Relaxed surfaces of Ba3Nb4O12 (P4/mmm)

Miller indices refer to the conventional cell with roughly a = 8.1 Å, c = 4.0 Å. A slab's termination, or an adsorbate's site, needn't be the most stable one. Unless it was free, the lattice is the bulk crystal's, which may come from another functional.

A (100) slab (12 Ba, 16 Nb and 48 O atoms), relaxed in r2SCAN:
76
Lattice="4.0501 0 0 0 16.2044 0 0 0 32.0044" pbc="T T F"
Ba 0 12.153 7.82
O 2.025 10.385 7.923
O 2.025 13.922 7.923
Nb 2.025 10.063 9.714
Nb 2.025 14.243 9.714
O 2.025 0.04 9.885
O 0 2.043 9.943
O 2.025 4.051 9.895
O 0 6.059 9.943
O 2.025 8.062 9.885
O 0 10.139 9.906
O 0 14.167 9.906
Nb 2.025 2.043 10.03
Nb 2.025 6.059 10.03
O 2.025 12.153 9.975
O 2.025 2.039 11.934
O 2.025 6.063 11.934
Ba 0 8.16 11.929
O 2.025 10.085 11.946
Ba 0 12.153 11.882
O 2.025 14.222 11.946
Ba 0 16.146 11.929
Ba 0 4.051 11.992
O 2.025 0.006 13.917
O 2.025 8.096 13.917
O 0 10.151 13.922
O 0 14.156 13.922
O 0 2.055 13.974
O 2.025 4.051 13.995
O 0 6.048 13.974
Nb 2.025 10.083 13.989
O 2.025 12.153 13.969
Nb 2.025 14.223 13.989
Nb 2.025 1.963 14.08
Nb 2.025 6.139 14.08
O 2.025 2.071 16.032
Ba 0 4.051 16.036
O 2.025 6.031 16.032
O 2.025 10.173 15.973
Ba 0 12.153 15.969
O 2.025 14.133 15.973
Nb 2.025 10.065 17.924
Nb 2.025 14.242 17.924
Nb 2.025 1.981 18.016
O 2.025 4.051 18.036
Nb 2.025 6.121 18.016
O 0 10.157 18.03
O 2.025 12.153 18.01
O 0 14.15 18.03
O 0 2.048 18.083
O 0 6.054 18.083
O 2.025 8.109 18.087
O 2.025 16.198 18.087
Ba 0 12.153 20.013
Ba 0 0.058 20.075
O 2.025 1.983 20.059
Ba 0 4.051 20.123
O 2.025 6.12 20.059
Ba 0 8.044 20.075
O 2.025 10.141 20.071
O 2.025 14.165 20.071
O 2.025 4.051 22.029
Nb 2.025 10.145 21.974
Nb 2.025 14.161 21.974
O 0 2.037 22.098
O 0 6.065 22.098
O 2.025 8.142 22.119
O 0 10.146 22.062
O 2.025 12.153 22.109
O 0 14.161 22.062
O 2.025 16.164 22.119
Nb 2.025 1.961 22.29
Nb 2.025 6.141 22.29
O 2.025 2.283 24.082
O 2.025 5.82 24.082
Ba 0 4.051 24.184

A (100) slab (6 Ba, 8 Nb and 24 O atoms), relaxed in r2SCAN with the first 19 atoms held:
38
Lattice="4.0501 0 0 0 8.1022 0 0 0 30.0321" pbc="T T F"
O 2.025 0 11.951
O 0 2.045 11.984
O 2.025 4.051 12.013
O 0 6.057 11.984
Nb 2.025 1.972 12.058
Nb 2.025 6.13 12.058
O 2.025 2.079 14.03
Ba 0 4.051 14.03
O 2.025 6.023 14.03
Nb 2.025 1.972 16.002
O 2.025 4.051 16.047
Nb 2.025 6.13 16.002
O 2.025 0 16.109
O 0 2.045 16.075
O 0 6.057 16.075
Ba 0 0 18.081
O 2.025 2.017 18.081
Ba 0 4.051 18.081
O 2.025 6.086 18.081
O 2.025 0 7.933
O 0 2.026 7.931
O 2.025 4.051 7.939
O 0 6.076 7.931
Nb 2.025 2.024 8.02
Nb 2.025 6.078 8.02
O 2.025 2.017 9.95
O 2.025 6.085 9.95
Ba 0 0 9.976
Ba 0 4.051 9.966
O 2.025 4.051 20.021
O 2.025 0 20.097
O 0 2.059 20.108
O 0 6.043 20.108
Nb 2.025 1.983 20.286
Nb 2.025 6.119 20.286
O 2.025 2.305 22.078
O 2.025 5.797 22.078
Ba 0 4.051 22.204

A (111) slab (12 Ba, 16 Nb and 48 O atoms), relaxed in r2SCAN with the first 23 atoms held:
76
Lattice="9.0581 0 0 1.8109 8.8752 0 0 0 29.0468" pbc="T T F"
O 4.531 1.802 12.835
O 2.671 4.079 12.835
O 9.965 6.28 12.853
O 8.146 8.509 12.853
O 1.796 1.466 13.668
Nb 6.295 1.539 13.684
Ba 9.06 3.7 13.684
Nb 2.767 5.86 13.684
O 7.266 5.933 13.7
Ba 5.436 8.137 13.684
O 8.155 1.119 14.514
O 6.391 3.32 14.533
O 4.531 5.598 14.533
O 2.727 7.766 14.514
O 5.455 0.72 15.337
Nb 6.295 5.14 15.294
O 1.796 5.201 15.337
Ba 9.06 7.398 15.337
Nb 0.956 0.781 15.381
O 2.72 0.323 16.142
O 0.86 2.601 16.142
O 8.155 4.801 16.161
O 6.335 7.03 16.161
O 9.751 7.962 7.198
O 3.953 3.228 7.57
Ba 1.996 1.63 8.342
O 9.376 3.586 8.934
Nb 10.055 8.21 8.891
O 5.388 8.47 8.934
Nb 4.724 3.858 9.051
O 6.435 3.205 9.399
O 4.426 5.664 9.399
O 8.18 1.129 9.455
O 2.741 7.79 9.456
O 3.604 2.943 10.28
Nb 8.264 3.07 10.301
O 9.01 7.357 10.265
Nb 4.66 7.483 10.301
Ba 5.471 0.758 10.429
Ba 1.836 5.209 10.429
O 8.211 4.787 11.216
O 6.332 7.088 11.216
O 2.698 0.379 11.282
O 0.91 2.568 11.282
O 7.296 2.15 11.998
O 3.565 6.718 11.998
Ba 0.027 0.022 12.105
Nb 2.729 2.229 12.145
Nb 8.083 6.6 12.054
Nb 4.515 0.073 16.916
Ba 7.214 2.191 16.893
Nb 0.974 4.41 16.916
Ba 3.588 6.632 16.893
O 10.827 8.842 17.047
O 5.482 4.476 17.097
O 9.965 6.253 17.823
O 8.119 8.512 17.826
O 4.608 1.846 17.905
O 2.73 4.146 17.904
Ba 7.22 5.896 18.582
Nb 4.412 3.603 18.673
O 9.093 3.7 18.718
O 5.445 8.169 18.718
Nb 9.845 8.039 18.757
O 7.997 0.99 19.744
O 6.393 3.345 19.653
O 4.556 5.595 19.654
O 2.572 7.64 19.739
Nb 8.154 2.825 20.077
O 8.878 7.24 20.137
Nb 4.4 7.424 20.077
O 3.703 3.023 20.294
Ba 5.201 0.776 20.47
Ba 1.797 4.945 20.469
O 8.912 3.481 21.563
O 5.192 8.039 21.563

A (110) slab (6 Ba, 8 Nb and 24 O atoms), relaxed in r2SCAN with the first 15 atoms held:
38
Lattice="4.0501 0 0 0 11.4582 0 0 0 27.2266" pbc="T T F"
Ba 0 0 12.159
O 0 2.836 12.159
Nb 2.025 2.94 12.159
Nb 2.025 8.518 12.159
O 0 8.622 12.159
O 2.025 1.439 13.597
O 2.025 4.259 13.629
O 2.025 7.199 13.629
O 2.025 10.02 13.597
Nb 2.025 5.729 14.948
O 0 0 14.995
Ba 0 2.865 15.023
Ba 0 8.594 15.023
Nb 2.025 0 15.099
O 0 5.729 15.052
O 2.025 1.479 8.091
O 2.025 9.979 8.091
Ba 0 2.79 9.008
Ba 0 8.668 9.008
Nb 2.025 0 9.181
O 0 0 9.423
O 0 5.729 9.62
Nb 2.025 5.729 9.955
O 2.025 3.904 10.41
O 2.025 7.554 10.41
O 2.025 1.396 10.88
O 2.025 10.062 10.88
O 2.025 1.449 16.422
O 2.025 10.009 16.422
O 2.025 4.317 16.468
O 2.025 7.141 16.468
O 0 2.885 17.798
Nb 2.025 2.991 17.802
Nb 2.025 8.467 17.802
O 0 8.573 17.798
Ba 0 5.729 18.845
O 2.025 4.039 19.308
O 2.025 7.42 19.308
